Relaxed surfaces of CeNb2C3 (P-3m1)

Miller indices refer to the conventional cell with roughly a = 3.3 Å, c = 8.4 Å. A slab's termination, or an adsorbate's site, needn't be the most stable one. Unless it was free, the lattice is the bulk crystal's, which may come from another functional.

A (01-12) slab (15 C, 5 Ce and 10 Nb atoms), relaxed in r2SCAN:
30
Lattice="3.2656 0 0 0 10.0707 0 0 0 25.2547" pbc="T T F"
Ce 0 9.977 7.747
C 1.633 1.89 7.884
C 1.633 5.04 7.984
C 1.633 8.14 8.047
Nb 0 3.471 8.082
Nb 0 6.572 8.232
C 0 3.487 10.118
Ce 1.633 1.525 10.32
Nb 1.633 5.054 10.304
C 0 6.624 10.287
Nb 1.633 8.224 10.349
C 0 9.74 10.318
C 1.633 5.101 12.492
Nb 0 6.648 12.522
Ce 0 3.177 12.627
C 1.633 8.212 12.627
Nb 0 9.776 12.732
C 1.633 1.252 12.763
Ce 1.633 4.828 14.935
C 0 6.684 14.937
Nb 1.633 8.2 14.906
Nb 1.633 1.3 14.95
C 0 9.8 14.967
C 0 2.867 15.137
Nb 0 9.852 17.023
Nb 0 2.882 17.173
C 1.633 8.284 17.208
C 1.633 1.313 17.27
C 1.633 4.464 17.37
Ce 0 6.447 17.508

A (01-11) slab (30 C, 10 Ce and 20 Nb atoms), relaxed in r2SCAN:
60
Lattice="6.5312 0 0 -1.6328 8.7991 0 0 0 28.9702" pbc="T T F"
Ce -0.003 0.665 7.371
C 1.492 2.052 8.131
C 5.023 2.045 8.16
Nb 3.274 3.403 8.822
Nb -0.002 3.453 8.88
C 1.647 4.908 9.205
C 4.881 4.894 9.178
Nb 0.005 6.296 9.83
Nb 3.254 6.274 9.823
C 4.905 7.862 9.805
C 1.631 7.751 10.126
Ce 1.683 0.802 10.28
Ce 4.848 0.797 10.284
C 0.002 2.756 10.812
C 3.265 2.777 10.761
Nb 1.641 4.219 11.42
Nb 4.893 4.234 11.419
C -0.008 5.75 11.822
C 3.271 5.747 11.82
Nb 1.633 7.257 12.346
Nb 4.894 7.266 12.374
C -0.006 8.72 12.732
C 3.271 8.719 12.73
Ce -0.001 1.776 13.115
Ce 3.266 1.774 13.103
C 1.632 3.668 13.542
C 4.898 3.665 13.539
Nb 0 5.158 13.992
Nb 3.261 5.16 13.99
C 1.634 6.667 14.497
C 4.898 6.677 14.473
Nb 0 8.186 14.978
Nb 3.27 8.184 14.98
C 0.001 0.876 15.429
C 3.266 0.88 15.431
Ce 1.634 2.768 15.856
Ce 4.897 2.77 15.867
C 0.006 4.624 16.238
C 3.26 4.625 16.24
Nb 1.638 6.078 16.596
Nb 4.898 6.087 16.624
C 0.008 7.594 17.149
C 3.261 7.597 17.151
Nb -0.008 0.326 17.55
Nb 3.271 0.311 17.551
C 1.631 1.789 18.158
C 4.899 1.768 18.209
Ce -0.05 3.743 18.69
Ce 3.316 3.748 18.686
C 4.9 5.593 18.844
Nb -0.005 7.048 19.14
Nb 3.278 7.07 19.147
C 1.626 5.482 19.166
C 4.885 8.436 19.766
C 1.651 8.45 19.792
Nb 1.635 1.092 20.091
Nb 4.89 1.142 20.148
C 0.14 2.493 20.839
C 3.141 2.5 20.81
Ce 1.635 3.88 21.599
